Relaxed structures from a DFT study of atomic Ru adsorbed on Ru(0001) precovered with 5.9 I per nm²

They can include metastable forms and reference structures, such as a clean host or a free molecule. Learned potentials proposed many of the starting structures, and made any amorphous part.

A slab (I6Ru65), relaxed in rev-vdW-DF2 with the first 32 atoms held:
71
Lattice="10.8425 0 0 -5.4212 9.3898 0 0 0 22.5" pbc="T T F"
Ru 0 1.565 6
Ru 2.711 1.565 6
Ru 5.421 1.565 6
Ru 8.132 1.565 6
Ru -1.355 3.912 6
Ru 1.355 3.912 6
Ru 4.066 3.912 6
Ru 6.777 3.912 6
Ru -2.711 6.26 6
Ru 0 6.26 6
Ru 2.711 6.26 6
Ru 5.421 6.26 6
Ru -4.066 8.607 6
Ru -1.355 8.607 6
Ru 1.355 8.607 6
Ru 4.066 8.607 6
Ru 1.355 0.783 8.138
Ru 4.066 0.783 8.138
Ru 6.777 0.783 8.138
Ru 9.487 0.783 8.138
Ru 0 3.13 8.138
Ru 2.711 3.13 8.138
Ru 5.421 3.13 8.138
Ru 8.132 3.13 8.138
Ru -1.355 5.477 8.138
Ru 1.355 5.477 8.138
Ru 4.066 5.477 8.138
Ru 6.777 5.477 8.138
Ru -2.711 7.825 8.138
Ru 0 7.825 8.138
Ru 2.711 7.825 8.138
Ru 5.421 7.825 8.138
Ru 2.714 1.555 10.248
Ru 5.435 6.268 10.241
Ru 0.016 1.569 10.266
Ru 5.413 1.583 10.296
Ru 8.131 1.565 10.259
Ru -1.353 3.907 10.26
Ru 1.361 3.911 10.29
Ru 4.066 3.918 10.294
Ru 6.757 3.903 10.285
Ru 2.717 6.246 10.287
Ru -2.699 6.257 10.261
Ru 0.013 6.253 10.281
Ru -4.069 8.615 10.252
Ru -1.348 8.6 10.265
Ru 1.355 8.599 10.275
Ru 4.068 8.61 10.26
Ru 1.352 0.808 12.313
Ru 4.045 0.764 12.332
Ru 6.79 0.785 12.317
Ru 9.504 0.775 12.31
Ru 8.12 3.135 12.307
Ru -1.358 5.456 12.317
Ru 6.77 5.506 12.316
Ru -2.708 7.841 12.31
Ru -0.015 7.82 12.329
Ru 2.729 7.84 12.323
Ru 5.423 7.823 12.318
Ru 2.578 3.003 12.383
Ru -0.013 3.121 12.362
Ru 5.454 3.099 12.43
Ru 1.356 5.495 12.416
Ru 4.109 5.607 12.361
Ru 3.477 4.201 14.164
I 8.21 0.008 14.57
I -1.501 3.892 14.568
I -1.369 8.55 14.586
I 5.912 6.614 14.686
I 5.446 2.786 15.14
I 1.599 5.671 15.188

A slab (I6Ru65), relaxed in rev-vdW-DF2 with the first 32 atoms held:
71
Lattice="10.8425 0 0 -5.4212 9.3898 0 0 0 22.5" pbc="T T F"
Ru 0 1.565 6
Ru 2.711 1.565 6
Ru 5.421 1.565 6
Ru 8.132 1.565 6
Ru -1.355 3.912 6
Ru 1.355 3.912 6
Ru 4.066 3.912 6
Ru 6.777 3.912 6
Ru -2.711 6.26 6
Ru 0 6.26 6
Ru 2.711 6.26 6
Ru 5.421 6.26 6
Ru -4.066 8.607 6
Ru -1.355 8.607 6
Ru 1.355 8.607 6
Ru 4.066 8.607 6
Ru 1.355 0.783 8.138
Ru 4.066 0.783 8.138
Ru 6.777 0.783 8.138
Ru 9.487 0.783 8.138
Ru 0 3.13 8.138
Ru 2.711 3.13 8.138
Ru 5.421 3.13 8.138
Ru 8.132 3.13 8.138
Ru -1.355 5.477 8.138
Ru 1.355 5.477 8.138
Ru 4.066 5.477 8.138
Ru 6.777 5.477 8.138
Ru -2.711 7.825 8.138
Ru 0 7.825 8.138
Ru 2.711 7.825 8.138
Ru 5.421 7.825 8.138
Ru 2.715 1.548 10.236
Ru 5.431 6.27 10.243
Ru -4.075 8.597 10.25
Ru 0.004 1.57 10.257
Ru 5.42 1.585 10.291
Ru 8.128 1.566 10.265
Ru -1.349 3.91 10.266
Ru 1.354 3.915 10.286
Ru 4.064 3.915 10.313
Ru 6.754 3.906 10.299
Ru 2.718 6.248 10.29
Ru -2.705 6.259 10.265
Ru 0.016 6.264 10.267
Ru -1.347 8.599 10.257
Ru 1.354 8.605 10.275
Ru 4.076 8.6 10.269
Ru 1.338 0.781 12.304
Ru 4.052 0.76 12.317
Ru 6.781 0.797 12.319
Ru 9.484 0.779 12.31
Ru 2.623 3.041 12.345
Ru -0.018 3.099 12.34
Ru 8.134 3.144 12.324
Ru -1.345 5.471 12.296
Ru 6.782 5.499 12.34
Ru -2.735 7.837 12.319
Ru -0.028 7.827 12.329
Ru 2.736 7.84 12.336
Ru 5.417 7.798 12.314
Ru 5.427 3.11 12.448
Ru 1.339 5.502 12.415
Ru 4.13 5.634 12.387
Ru 3.411 4.337 14.181
I 8.157 0.058 14.576
I -2.586 4.743 14.553
I -1.438 8.596 14.578
I 0.918 1.998 14.678
I 1.433 5.77 15.137
I 5.265 2.847 15.201

A slab (I6Ru65), relaxed in rev-vdW-DF2 with the first 32 atoms held:
71
Lattice="10.8425 0 0 -5.4212 9.3898 0 0 0 22.5" pbc="T T F"
Ru 0 1.565 6
Ru 2.711 1.565 6
Ru 5.421 1.565 6
Ru 8.132 1.565 6
Ru -1.355 3.912 6
Ru 1.355 3.912 6
Ru 4.066 3.912 6
Ru 6.777 3.912 6
Ru -2.711 6.26 6
Ru 0 6.26 6
Ru 2.711 6.26 6
Ru 5.421 6.26 6
Ru -4.066 8.607 6
Ru -1.355 8.607 6
Ru 1.355 8.607 6
Ru 4.066 8.607 6
Ru 1.355 0.783 8.138
Ru 4.066 0.783 8.138
Ru 6.777 0.783 8.138
Ru 9.487 0.783 8.138
Ru 0 3.13 8.138
Ru 2.711 3.13 8.138
Ru 5.421 3.13 8.138
Ru 8.132 3.13 8.138
Ru -1.355 5.477 8.138
Ru 1.355 5.477 8.138
Ru 4.066 5.477 8.138
Ru 6.777 5.477 8.138
Ru -2.711 7.825 8.138
Ru 0 7.825 8.138
Ru 2.711 7.825 8.138
Ru 5.421 7.825 8.138
Ru 2.717 1.556 10.235
Ru 5.431 6.264 10.245
Ru 0.003 1.566 10.253
Ru 5.43 1.581 10.297
Ru 8.118 1.558 10.27
Ru -1.347 3.909 10.265
Ru 1.362 3.92 10.276
Ru 4.061 3.914 10.31
Ru 6.757 3.906 10.294
Ru -2.705 6.257 10.259
Ru 0.02 6.265 10.275
Ru 2.716 6.259 10.3
Ru -4.06 8.607 10.25
Ru -1.343 8.595 10.26
Ru 1.358 8.609 10.286
Ru 4.063 8.609 10.268
Ru 1.341 0.797 12.315
Ru 4.058 0.757 12.317
Ru 6.789 0.788 12.327
Ru 9.476 0.795 12.328
Ru 2.622 3.029 12.345
Ru 0.001 3.101 12.325
Ru 8.118 3.134 12.322
Ru -1.357 5.476 12.296
Ru 6.792 5.487 12.319
Ru -2.712 7.832 12.307
Ru -0.003 7.836 12.339
Ru 5.434 7.823 12.292
Ru 5.435 3.095 12.443
Ru 1.336 5.481 12.424
Ru 4.109 5.597 12.371
Ru 2.723 7.867 12.356
Ru 3.351 4.144 14.198
I -2.671 4.771 14.549
I -0.006 1.534 14.588
I 4.235 7.256 14.626
I -1.448 8.571 14.576
I 1.158 5.264 15.148
I 5.277 2.709 15.186

A slab (I6Ru65), relaxed in rev-vdW-DF2 with the first 32 atoms held:
71
Lattice="10.8425 0 0 -5.4212 9.3898 0 0 0 22.5" pbc="T T F"
Ru 0 1.565 6
Ru 2.711 1.565 6
Ru 5.421 1.565 6
Ru 8.132 1.565 6
Ru -1.355 3.912 6
Ru 1.355 3.912 6
Ru 4.066 3.912 6
Ru 6.777 3.912 6
Ru -2.711 6.26 6
Ru 0 6.26 6
Ru 2.711 6.26 6
Ru 5.421 6.26 6
Ru -4.066 8.607 6
Ru -1.355 8.607 6
Ru 1.355 8.607 6
Ru 4.066 8.607 6
Ru 1.355 0.783 8.138
Ru 4.066 0.783 8.138
Ru 6.777 0.783 8.138
Ru 9.487 0.783 8.138
Ru 0 3.13 8.138
Ru 2.711 3.13 8.138
Ru 5.421 3.13 8.138
Ru 8.132 3.13 8.138
Ru -1.355 5.477 8.138
Ru 1.355 5.477 8.138
Ru 4.066 5.477 8.138
Ru 6.777 5.477 8.138
Ru -2.711 7.825 8.138
Ru 0 7.825 8.138
Ru 2.711 7.825 8.138
Ru 5.421 7.825 8.138
Ru 4.072 3.912 10.238
Ru 2.714 6.257 10.249
Ru 1.342 8.612 10.242
Ru -0.001 1.567 10.285
Ru 2.717 1.56 10.27
Ru 5.428 1.566 10.263
Ru 8.142 1.56 10.279
Ru -1.337 3.911 10.273
Ru 1.362 3.913 10.278
Ru 6.778 3.914 10.268
Ru -2.708 6.263 10.278
Ru -0.001 6.265 10.282
Ru 5.41 6.253 10.28
Ru -4.057 8.605 10.286
Ru -1.353 8.605 10.277
Ru 4.078 8.615 10.264
Ru 1.383 0.808 12.335
Ru 4.067 0.797 12.319
Ru 6.792 0.773 12.313
Ru 0.008 3.132 12.336
Ru 2.714 3.147 12.326
Ru 8.143 3.113 12.322
Ru 5.423 3.158 12.321
Ru -1.354 5.461 12.336
Ru 1.354 5.472 12.342
Ru 6.775 5.477 12.337
Ru 2.705 7.872 12.29
Ru 9.497 0.771 12.364
Ru 4.111 5.465 12.354
Ru -2.697 7.806 12.354
Ru 0.016 7.832 12.361
Ru 5.392 7.808 12.372
Ru 3.124 6.74 14.345
I 6.753 2.336 14.557
I -2.739 6.017 14.612
I 2.84 0.547 14.688
I 2.01 4.26 14.7
I 4.592 8.906 14.801
I 0.67 7.771 15.048
